Relaxed structures from a DFT study of these cases:
- pseudomorphic Ta on Ru(0001)
- Ta (Im-3m)

They can include metastable forms and reference structures, such as a clean host or a free molecule. Learned potentials proposed many of the starting structures, and made any amorphous part.

Whole layers (Ru8Ta), relaxed in r2SCAN+rVV10 with the first 2 atoms held:
9
Lattice="2.6966 0 0 1.3483 2.3353 0 0 0 36.9" pbc="T T F"
Ru 0 0 2
Ru 2.697 1.557 4.127
Ru 1.348 2.335 6.24
Ru 2.697 1.556 8.379
Ru 1.348 2.334 10.506
Ru 2.697 1.556 12.636
Ru 1.348 2.334 14.747
Ru 2.697 1.555 16.854
Ta 1.348 2.334 19.201

Whole layers (Ru8Ta), relaxed in r2SCAN+rVV10 with the first 2 atoms held:
9
Lattice="2.6966 0 0 1.3483 2.3353 0 0 0 36.9" pbc="T T F"
Ru 0 0 2
Ru 2.697 1.557 4.127
Ru 0 0 6.24
Ru 2.697 1.557 8.377
Ru 1.348 2.335 10.509
Ru 2.697 1.557 12.643
Ru 0 0 14.746
Ru 2.697 1.557 16.869
Ta 1.348 0.779 19.22

Whole layers (Ru8Ta), relaxed in PBEsol with the first 2 atoms held:
9
Lattice="2.6911 0 0 1.3456 2.3306 0 0 0 36.8247" pbc="T T F"
Ru 0 0 1.996
Ru 2.691 1.554 4.118
Ru 0 0 6.23
Ru 2.691 1.554 8.367
Ru 2.691 0.001 10.493
Ru 2.691 1.554 12.621
Ru 2.691 0.001 14.732
Ru 2.691 1.554 16.836
Ta 2.691 0.001 19.176

Whole layers (Ru8Ta), relaxed in rev-vdW-DF2 with the first 2 atoms held:
9
Lattice="2.7103 0 0 1.3552 2.3472 0 0 0 37.0874" pbc="T T F"
Ru 0 0 2.01
Ru 2.71 1.565 4.148
Ru 0 0 6.273
Ru 2.71 1.565 8.425
Ru 0 0 10.566
Ru 2.71 1.565 12.708
Ru 0 0 14.832
Ru 2.71 1.565 16.953
Ta 0 0 19.303

Whole layers (Ru8Ta), relaxed in RPBE with the first 2 atoms held:
9
Lattice="2.7344 0 0 1.3672 2.3681 0 0 0 37.4173" pbc="T T F"
Ru 0 0 2.028
Ru 2.734 1.579 4.184
Ru 0 0 6.327
Ru 2.734 1.579 8.497
Ru 0 0 10.655
Ru 2.734 1.579 12.816
Ru 0 0 14.957
Ru 2.734 1.579 17.093
Ta 0 0 19.468

Whole layers (Ru8Ta2), relaxed in r2SCAN+rVV10 with the first 2 atoms held:
10
Lattice="2.6966 0 0 1.3483 2.3353 0 0 0 36.9" pbc="T T F"
Ru 0 0 2
Ru 2.697 1.557 4.127
Ru 0 0 6.242
Ru 2.697 1.558 8.38
Ru 2.697 0.001 10.507
Ru 2.697 1.558 12.643
Ru 2.697 0.002 14.754
Ru 2.697 1.558 16.86
Ta 2.697 0.002 19.242
Ta 1.348 0.782 21.857

Whole layers (Ru8Ta2), relaxed in r2SCAN+rVV10 with the first 2 atoms held:
10
Lattice="2.6966 0 0 1.3483 2.3353 0 0 0 36.9" pbc="T T F"
Ru 0 0 2
Ru 2.697 1.557 4.127
Ru 1.348 2.335 6.241
Ru 2.697 1.556 8.38
Ru 1.348 2.334 10.508
Ru 2.697 1.555 12.64
Ru 1.348 2.334 14.751
Ru 2.697 1.555 16.861
Ta 1.348 2.333 19.233
Ta 2.697 1.554 21.849

Whole layers (Ru8Ta2), relaxed in r2SCAN+rVV10 with the first 2 atoms held:
10
Lattice="2.6966 0 0 1.3483 2.3353 0 0 0 36.9" pbc="T T F"
Ru 0 0 2
Ru 2.697 1.557 4.127
Ru 2.695 0.002 6.241
Ru 2.693 1.56 8.38
Ru 2.691 0.006 10.508
Ru 2.69 1.565 12.641
Ru 2.689 0.009 14.753
Ru 2.688 1.552 16.864
Ta 2.682 0.067 19.23
Ta 1.332 0.042 21.767

Whole layers (Ru8Ta2), relaxed in PBEsol with the first 2 atoms held:
10
Lattice="2.6911 0 0 1.3456 2.3306 0 0 0 36.8247" pbc="T T F"
Ru 0 0 1.996
Ru 2.691 1.554 4.118
Ru 0 0.001 6.23
Ru 2.691 1.553 8.366
Ru 0 0 10.491
Ru 2.691 1.554 12.621
Ru 2.691 0.001 14.731
Ru 2.691 1.54 16.839
Ta 2.691 0.053 19.199
Ta 1.345 0.019 21.735

Whole layers (Ru8Ta2), relaxed in rev-vdW-DF2 with the first 2 atoms held:
10
Lattice="2.7103 0 0 1.3552 2.3472 0 0 0 37.0874" pbc="T T F"
Ru 0 0 2.01
Ru 2.71 1.565 4.148
Ru 2.71 0.001 6.274
Ru 2.71 1.565 8.424
Ru 2.71 0.001 10.564
Ru 2.71 1.566 12.708
Ru 2.71 0.002 14.833
Ru 2.71 1.551 16.957
Ta 2.709 0.059 19.328
Ta 1.353 0.027 21.874

Whole layers (Ru8Ta2), relaxed in RPBE with the first 2 atoms held:
10
Lattice="2.7344 0 0 1.3672 2.3681 0 0 0 37.4173" pbc="T T F"
Ru 0 0 2.028
Ru 2.734 1.579 4.184
Ru 2.734 0.001 6.328
Ru 2.734 1.579 8.496
Ru 2.734 0.001 10.653
Ru 2.733 1.58 12.816
Ru 2.733 0.002 14.958
Ru 2.733 1.566 17.099
Ta 2.731 0.06 19.496
Ta 1.365 0.034 22.062

Whole layers (Ru8Ta3), relaxed in r2SCAN+rVV10 with the first 2 atoms held:
11
Lattice="2.6966 0 0 1.3483 2.3353 0 0 0 36.9" pbc="T T F"
Ru 0 0 2
Ru 2.697 1.557 4.127
Ru 1.348 2.335 6.242
Ru 2.697 1.556 8.381
Ru 1.348 2.335 10.51
Ru 2.697 1.557 12.642
Ru 1.348 2.335 14.751
Ru 2.697 1.557 16.865
Ta 1.348 2.335 19.237
Ta 2.697 1.553 21.893
Ta 1.348 2.33 24.506

Whole layers (Ru8Ta3), relaxed in r2SCAN+rVV10 with the first 2 atoms held:
11
Lattice="2.6966 0 0 1.3483 2.3353 0 0 0 36.9" pbc="T T F"
Ru 0 0 2
Ru 2.697 1.557 4.127
Ru 0 0 6.241
Ru 2.697 1.558 8.38
Ru 2.697 0.001 10.508
Ru 2.697 1.558 12.641
Ru 2.697 0.004 14.751
Ru 2.697 1.568 16.862
Ta 1.348 2.276 19.238
Ta 2.697 1.277 21.889
Ta 1.348 0.307 24.499

Whole layers (Ru8Ta3), relaxed in r2SCAN+rVV10 with the first 2 atoms held:
11
Lattice="2.6966 0 0 1.3483 2.3353 0 0 0 36.9" pbc="T T F"
Ru 0 0 2
Ru 2.697 1.557 4.127
Ru 2.696 0 6.241
Ru 2.696 1.557 8.381
Ru 2.696 0.001 10.508
Ru 2.695 1.556 12.64
Ru 4.043 2.335 14.753
Ru 2.696 1.55 16.863
Ta 2.681 0.037 19.235
Ta 1.332 0.013 21.832
Ta 2.01 1.187 24.386

Whole layers (Ru8Ta3), relaxed in PBEsol with the first 2 atoms held:
11
Lattice="2.6911 0 0 1.3456 2.3306 0 0 0 36.8247" pbc="T T F"
Ru 0 0 1.996
Ru 2.691 1.554 4.118
Ru 0 0 6.23
Ru 2.691 1.553 8.367
Ru 1.345 2.329 10.491
Ru 2.69 1.551 12.62
Ru 1.344 2.327 14.731
Ru 2.69 1.545 16.837
Ta 2.68 0.028 19.205
Ta 2.68 2.319 21.8
Ta 2.017 1.159 24.348

Whole layers (Ru8Ta3), relaxed in rev-vdW-DF2 with the first 2 atoms held:
11
Lattice="2.7103 0 0 1.3552 2.3472 0 0 0 37.0874" pbc="T T F"
Ru 0 0 2.01
Ru 2.71 1.565 4.148
Ru 2.71 0 6.273
Ru 2.71 1.565 8.424
Ru 2.709 0.001 10.564
Ru 2.709 1.565 12.707
Ru 4.063 2.347 14.832
Ru 2.709 1.558 16.955
Ta 2.696 0.038 19.333
Ta 1.339 0.007 21.939
Ta 2.024 1.188 24.5

Whole layers (Ru8Ta3), relaxed in RPBE with the first 2 atoms held:
11
Lattice="2.7344 0 0 1.3672 2.3681 0 0 0 37.4173" pbc="T T F"
Ru 0 0 2.028
Ru 2.734 1.579 4.184
Ru 2.734 0 6.327
Ru 2.734 1.579 8.496
Ru 2.733 0.001 10.653
Ru 2.733 1.578 12.815
Ru 4.099 2.368 14.958
Ru 2.733 1.572 17.096
Ta 2.719 0.041 19.502
Ta 1.349 0.015 22.136
Ta 2.036 1.204 24.719

Whole layers (Ru8Ta, net moment 0.4 μB), relaxed in r2SCAN+rVV10 with the first 2 atoms held:
9
Lattice="2.6966 0 0 1.3483 2.3353 0 0 0 36.9" pbc="T T F"
Ru 0 0 2
Ru 2.697 1.557 4.127
Ru 0 0 6.242
Ru 2.697 1.557 8.38
Ru 0 0 10.516
Ru 2.697 1.557 12.632
Ru 1.348 2.335 14.738
Ta 2.697 1.556 17.109
Ru 1.348 2.334 19.332

Whole layers (Ru8Ta, net moment 0.3 μB), relaxed in r2SCAN+rVV10 with the first 2 atoms held:
9
Lattice="2.6966 0 0 1.3483 2.3353 0 0 0 36.9" pbc="T T F"
Ru 0 0 2
Ru 2.697 1.557 4.127
Ru 1.348 2.335 6.24
Ru 2.697 1.556 8.376
Ru 1.348 2.335 10.517
Ru 2.697 1.556 12.63
Ru 1.348 2.334 14.738
Ta 2.697 1.557 17.111
Ru 1.348 0.779 19.334

Whole layers (Ru8Ta), relaxed in PBEsol with the first 2 atoms held:
9
Lattice="2.6911 0 0 1.3456 2.3306 0 0 0 36.8247" pbc="T T F"
Ru 0 0 1.996
Ru 2.691 1.554 4.118
Ru 0 0 6.23
Ru 2.691 1.554 8.367
Ru 0 0 10.5
Ru 2.691 1.554 12.612
Ru 0 0 14.717
Ta 2.691 1.553 17.087
Ru 0 0 19.306

Whole layers (Ru8Ta), relaxed in rev-vdW-DF2 with the first 2 atoms held:
9
Lattice="2.7103 0 0 1.3552 2.3472 0 0 0 37.0874" pbc="T T F"
Ru 0 0 2.01
Ru 2.71 1.565 4.148
Ru 0 0 6.273
Ru 2.71 1.565 8.425
Ru 0 0 10.572
Ru 2.71 1.565 12.698
Ru 0 0 14.819
Ta 2.71 1.564 17.2
Ru 0 0 19.428

Whole layers (Ru8Ta), relaxed in RPBE with the first 2 atoms held:
9
Lattice="2.7344 0 0 1.3672 2.3681 0 0 0 37.4173" pbc="T T F"
Ru 0 0 2.028
Ru 2.734 1.579 4.184
Ru 0 0 6.328
Ru 2.734 1.579 8.496
Ru 0 0 10.662
Ru 2.734 1.579 12.807
Ru 0 0 14.942
Ta 2.734 1.578 17.349
Ru 1.367 2.368 19.594
